Relaxed structures from a DFT study of these cases:
- pentakis(dimethylamido)tantalum adsorbed on a full inhibitor layer of (dimethylamino)trimethylsilane (bound by SiMe3(NMe2) → SiC5H14N* + ½ H2; 1.9 per nm²) on bare Ru(0001)
- the reaction Ta(NMe2)5 → C10H29N5Ta* + H* (by C-H scission; Ta(NMe2)5 = pentakis(dimethylamido)tantalum) at a full inhibitor layer of (dimethylamino)trimethylsilane (bound by SiMe3(NMe2) → SiC5H14N* + ½ H2; 1.9 per nm²) on bare Ru(0001)
- the reaction Ta(NMe2)5 → Ta(NMe2)4* + NMe2* (Ta(NMe2)5 = pentakis(dimethylamido)tantalum) at a full inhibitor layer of (dimethylamino)trimethylsilane (bound by SiMe3(NMe2) → SiC5H14N* + ½ H2; 1.9 per nm²) on bare Ru(0001)
- the reaction [C5H14NSi]* + Ta(NMe2)5 → NMe2* + [C5H14NSi]Ta(NMe2)4* (Ta(NMe2)5 = pentakis(dimethylamido)tantalum) at a full inhibitor layer of (dimethylamino)trimethylsilane (bound by SiMe3(NMe2) → SiC5H14N* + ½ H2; 1.9 per nm²) on bare Ru(0001)
- pentakis(dimethylamido)tantalum adsorbed on a full inhibitor layer of (dimethylamino)trimethylsilane (bound by SiMe3(NMe2) → SiC5H14N* + ½ H2; 1.9 per nm²), less one molecule per cell, on bare Ru(0001)
- the reaction Ta(NMe2)5 → Ta(NMe2)4* + NMe2* (Ta(NMe2)5 = pentakis(dimethylamido)tantalum) at a full inhibitor layer of (dimethylamino)trimethylsilane (bound by SiMe3(NMe2) → SiC5H14N* + ½ H2; 1.9 per nm²), less one molecule per cell, on bare Ru(0001)
- the reaction Ta(NMe2)5 → C10H29N5Ta* + H* (by C-H scission; Ta(NMe2)5 = pentakis(dimethylamido)tantalum) at a full inhibitor layer of (dimethylamino)trimethylsilane (bound by SiMe3(NMe2) → SiC5H14N* + ½ H2; 1.9 per nm²), less one molecule per cell, on bare Ru(0001)
- the reaction [C5H14NSi]* + Ta(NMe2)5 → NMe2* + [C5H14NSi]Ta(NMe2)4* (Ta(NMe2)5 = pentakis(dimethylamido)tantalum) at a full inhibitor layer of (dimethylamino)trimethylsilane (bound by SiMe3(NMe2) → SiC5H14N* + ½ H2; 1.9 per nm²), less one molecule per cell, on bare Ru(0001)

They can include metastable forms and reference structures, such as a clean host or a free molecule. Learned potentials proposed many of the starting structures, and made any amorphous part.

A slab (C20H58N7Ru100Si2Ta), relaxed in r2SCAN+rVV10 with the first 50 atoms held:
188
Lattice="13.485 0 0 -6.7425 11.6784 0 0 0 27.5" pbc="T T F"
Ru 0 1.557 6
Ru 2.697 1.557 6
Ru 5.394 1.557 6
Ru 8.091 1.557 6
Ru 10.788 1.557 6
Ru -1.349 3.893 6
Ru 1.348 3.893 6
Ru 4.045 3.893 6
Ru 6.742 3.893 6
Ru 9.439 3.893 6
Ru -2.697 6.229 6
Ru 0 6.229 6
Ru 2.697 6.229 6
Ru 5.394 6.229 6
Ru 8.091 6.229 6
Ru -4.046 8.564 6
Ru -1.349 8.564 6
Ru 1.348 8.564 6
Ru 4.045 8.564 6
Ru 6.742 8.564 6
Ru -5.394 10.9 6
Ru -2.697 10.9 6
Ru 0 10.9 6
Ru 2.697 10.9 6
Ru 5.394 10.9 6
Ru 1.348 0.779 8.126
Ru 4.045 0.779 8.126
Ru 6.742 0.779 8.126
Ru 9.439 0.779 8.126
Ru 12.136 0.779 8.126
Ru 0 3.114 8.126
Ru 2.697 3.114 8.126
Ru 5.394 3.114 8.126
Ru 8.091 3.114 8.126
Ru 10.788 3.114 8.126
Ru -1.349 5.45 8.126
Ru 1.348 5.45 8.126
Ru 4.045 5.45 8.126
Ru 6.742 5.45 8.126
Ru 9.439 5.45 8.126
Ru -2.697 7.786 8.126
Ru 0 7.786 8.126
Ru 2.697 7.786 8.126
Ru 5.394 7.786 8.126
Ru 8.091 7.786 8.126
Ru -4.046 10.121 8.126
Ru -1.349 10.121 8.126
Ru 1.348 10.121 8.126
Ru 4.045 10.121 8.126
Ru 6.742 10.121 8.126
Ru 2.693 1.565 10.243
Ru 6.746 3.907 10.244
Ru -2.698 6.225 10.25
Ru 8.086 6.223 10.228
Ru -4.05 8.566 10.244
Ru -1.35 8.556 10.216
Ru 4.035 8.571 10.24
Ru -2.699 10.883 10.246
Ru 0.005 10.883 10.248
Ru 5.384 10.893 10.241
Ru 0.004 1.567 10.252
Ru 5.394 1.56 10.258
Ru 8.086 1.554 10.252
Ru 10.775 1.562 10.253
Ru -1.34 3.886 10.257
Ru 1.348 3.886 10.254
Ru 4.04 3.892 10.251
Ru 9.436 3.897 10.253
Ru 0 6.223 10.251
Ru 2.694 6.224 10.263
Ru 5.408 6.224 10.259
Ru 1.342 8.571 10.27
Ru 6.742 8.557 10.269
Ru -5.386 10.909 10.254
Ru 2.692 10.896 10.255
Ru 1.303 0.766 12.34
Ru 4.022 0.763 12.296
Ru 6.714 0.775 12.303
Ru 9.44 0.805 12.294
Ru 12.123 0.755 12.301
Ru 2.704 3.094 12.29
Ru 5.388 3.079 12.276
Ru 8.117 3.114 12.301
Ru 10.752 3.114 12.291
Ru 4.058 5.443 12.342
Ru 9.413 5.44 12.319
Ru -1.353 5.468 12.31
Ru 1.335 5.469 12.292
Ru -2.711 7.799 12.311
Ru -0.003 7.773 12.292
Ru 2.683 7.776 12.285
Ru 5.38 7.82 12.311
Ru 8.091 7.79 12.298
Ru -4.044 10.076 12.296
Ru -1.364 10.148 12.326
Ru 4.038 10.11 12.281
Ru 6.761 10.126 12.312
Ru 0.019 3.145 12.406
Ru 6.699 5.43 12.397
Ru 1.395 10.115 12.416
H -2.723 6.23 13.383
C 0.056 0.232 14.042
H 4.352 5.089 14.137
C -1.175 11.375 14.081
H 12.406 0.464 14.166
H 6.31 0.564 14.207
C 5.535 5.16 14.229
H 5.581 7.942 14.324
H 4.646 0.109 14.534
H 5.799 4.139 14.528
H 6.869 10.881 14.47
N 0.054 3.11 14.748
H -0.389 7.687 14.662
H -1.65 4.348 14.844
H 4.051 7.135 14.839
H 8.169 8.444 14.805
N 1.415 10.24 14.751
H 3.083 11.528 14.843
H 8.271 0.689 14.879
H 11.476 2.616 14.89
H 1.948 4.056 14.933
H 0.559 5.152 14.915
H 1.838 8.168 14.935
H 3.096 1.959 14.953
H 9.002 3.43 15.001
H 3.24 9.245 15.001
C 5.099 7.291 15.131
C -1.314 3.386 15.241
Si -0.33 10.161 15.229
C 2.058 11.481 15.235
Si 0.647 1.48 15.297
C 0.922 4.184 15.281
N 5.79 6.057 15.291
H 8.957 6.936 15.262
H -1.909 8.267 15.3
C 2.199 9.126 15.314
H 6.712 2.441 15.403
C -0.826 8.369 15.405
C 2.462 1.519 15.729
C 8.602 7.892 15.665
H 2.787 0.482 15.867
C 8.935 3.797 16.04
H 5.137 7.912 16.028
H -4.004 8.463 16.003
H 9.559 4.693 16.108
H -1.342 3.425 16.338
H 2.099 11.499 16.333
C 6.739 2.911 16.402
N 7.571 4.089 16.411
H 0.904 4.198 16.382
H -0.539 8.008 16.4
H 2.161 9.127 16.415
H 6.7 9.58 16.611
H 2.621 2.049 16.674
H 9.368 3.029 16.703
H 5.709 3.143 16.69
H 4.032 5.095 16.688
N 7.645 7.702 16.722
H 12.204 0.909 16.816
C -0.211 1.096 16.931
Ta 6.962 5.868 17.049
C -0.514 10.823 16.984
H 6.387 0.22 17.058
H 7.129 2.161 17.108
C 7.212 8.929 17.338
H -1.537 10.618 17.315
H 0.24 0.194 17.354
H -0.084 1.894 17.669
C 4.021 5.366 17.742
H -5.424 9.502 17.743
H 0.156 10.324 17.691
H 3.284 6.169 17.885
N 5.341 5.787 18.192
H 6.519 8.73 18.159
H 3.676 4.499 18.323
H -4.288 7.632 18.549
N 8.286 5.747 18.612
H 7.727 3.751 18.986
H -3.271 6.343 19.222
C 9.186 6.735 19.164
H 9.42 4.126 19.368
C 8.393 4.52 19.381
C 5.303 6.105 19.612
H 4.578 6.907 19.806
H 6.282 6.429 19.959
H 4.99 5.234 20.203
H 8.904 7.019 20.191
H 8.129 4.685 20.437

A slab (C10H28N2Ru100Si2), relaxed in r2SCAN+rVV10 with the first 50 atoms held:
142
Lattice="13.485 0 0 -6.7425 11.6784 0 0 0 25" pbc="T T F"
Ru 0 1.557 6
Ru 2.697 1.557 6
Ru 5.394 1.557 6
Ru 8.091 1.557 6
Ru 10.788 1.557 6
Ru -1.349 3.893 6
Ru 1.348 3.893 6
Ru 4.045 3.893 6
Ru 6.742 3.893 6
Ru 9.439 3.893 6
Ru -2.697 6.229 6
Ru 0 6.229 6
Ru 2.697 6.229 6
Ru 5.394 6.229 6
Ru 8.091 6.229 6
Ru -4.046 8.564 6
Ru -1.349 8.564 6
Ru 1.348 8.564 6
Ru 4.045 8.564 6
Ru 6.742 8.564 6
Ru -5.394 10.9 6
Ru -2.697 10.9 6
Ru 0 10.9 6
Ru 2.697 10.9 6
Ru 5.394 10.9 6
Ru 1.348 0.779 8.126
Ru 4.045 0.779 8.126
Ru 6.742 0.779 8.126
Ru 9.439 0.779 8.126
Ru 12.136 0.779 8.126
Ru 0 3.114 8.126
Ru 2.697 3.114 8.126
Ru 5.394 3.114 8.126
Ru 8.091 3.114 8.126
Ru 10.788 3.114 8.126
Ru -1.349 5.45 8.126
Ru 1.348 5.45 8.126
Ru 4.045 5.45 8.126
Ru 6.742 5.45 8.126
Ru 9.439 5.45 8.126
Ru -2.697 7.786 8.126
Ru 0 7.786 8.126
Ru 2.697 7.786 8.126
Ru 5.394 7.786 8.126
Ru 8.091 7.786 8.126
Ru -4.046 10.121 8.126
Ru -1.349 10.121 8.126
Ru 1.348 10.121 8.126
Ru 4.045 10.121 8.126
Ru 6.742 10.121 8.126
Ru 2.694 1.565 10.24
Ru 5.395 1.569 10.246
Ru 8.094 1.559 10.246
Ru 6.741 3.893 10.247
Ru -0.002 6.227 10.25
Ru -1.346 8.559 10.226
Ru 4.046 8.566 10.248
Ru -2.698 10.888 10.249
Ru 0.008 10.888 10.249
Ru 5.385 10.892 10.245
Ru 0.006 1.569 10.252
Ru 10.776 1.562 10.252
Ru -1.341 3.887 10.26
Ru 1.347 3.887 10.263
Ru 4.045 3.894 10.256
Ru 9.437 3.897 10.261
Ru -2.699 6.226 10.252
Ru 2.696 6.228 10.257
Ru 5.394 6.231 10.251
Ru 8.092 6.231 10.252
Ru -4.05 8.565 10.251
Ru 1.341 8.571 10.261
Ru 6.741 8.557 10.259
Ru -5.385 10.909 10.256
Ru 2.688 10.895 10.257
Ru 12.125 0.749 12.294
Ru 1.299 0.761 12.336
Ru 4.039 0.767 12.3
Ru 6.719 0.798 12.299
Ru 9.442 0.801 12.295
Ru 2.723 3.121 12.295
Ru 8.098 3.126 12.303
Ru 10.75 3.125 12.298
Ru 5.382 3.154 12.301
Ru 4.047 5.449 12.305
Ru 6.743 5.442 12.305
Ru -1.362 5.48 12.291
Ru 1.356 5.471 12.295
Ru 9.44 5.457 12.304
Ru -2.705 7.786 12.298
Ru -0.019 7.762 12.291
Ru 2.711 7.766 12.295
Ru 5.388 7.777 12.307
Ru 8.098 7.781 12.305
Ru -4.043 10.081 12.301
Ru 4.044 10.092 12.287
Ru 6.76 10.112 12.318
Ru -1.355 10.166 12.33
Ru 0.011 3.146 12.407
Ru 1.376 10.097 12.413
C 0.049 0.23 14.034
C -1.18 11.512 14.027
H 12.396 0.45 14.154
H 6.33 0.693 14.171
H 4.643 0.28 14.465
H 6.869 10.884 14.471
N 0.003 3.114 14.724
N 1.328 10.117 14.728
H 11.425 2.593 14.84
H -1.722 4.332 14.814
H -1.033 7.927 14.828
H 3.206 11.071 14.841
H 8.571 0.507 14.861
H 3.053 2.026 14.935
H 1.88 4.096 14.945
H 0.467 5.164 14.913
H 1.318 8.002 14.939
H 2.921 8.749 14.962
C -1.376 3.368 15.203
C 2.189 11.217 15.222
Si 0.617 1.492 15.29
C 0.846 4.201 15.276
C 1.883 8.864 15.293
Si -0.404 10.334 15.259
C -1.222 8.692 15.587
H -2.306 8.845 15.602
C 2.432 1.557 15.703
H 2.774 0.522 15.814
H -1.417 3.398 16.299
H 2.222 11.231 16.319
H 0.81 4.205 16.376
H 1.868 8.889 16.392
H -0.918 8.308 16.566
H 2.593 2.068 16.656
H 12.173 0.93 16.803
H 6.719 0.563 16.855
C -0.237 1.087 16.914
C -0.39 11.215 16.92
H 0.193 0.158 17.3
H -1.419 11.256 17.29
H -0.081 1.856 17.676
H 0.201 10.685 17.672
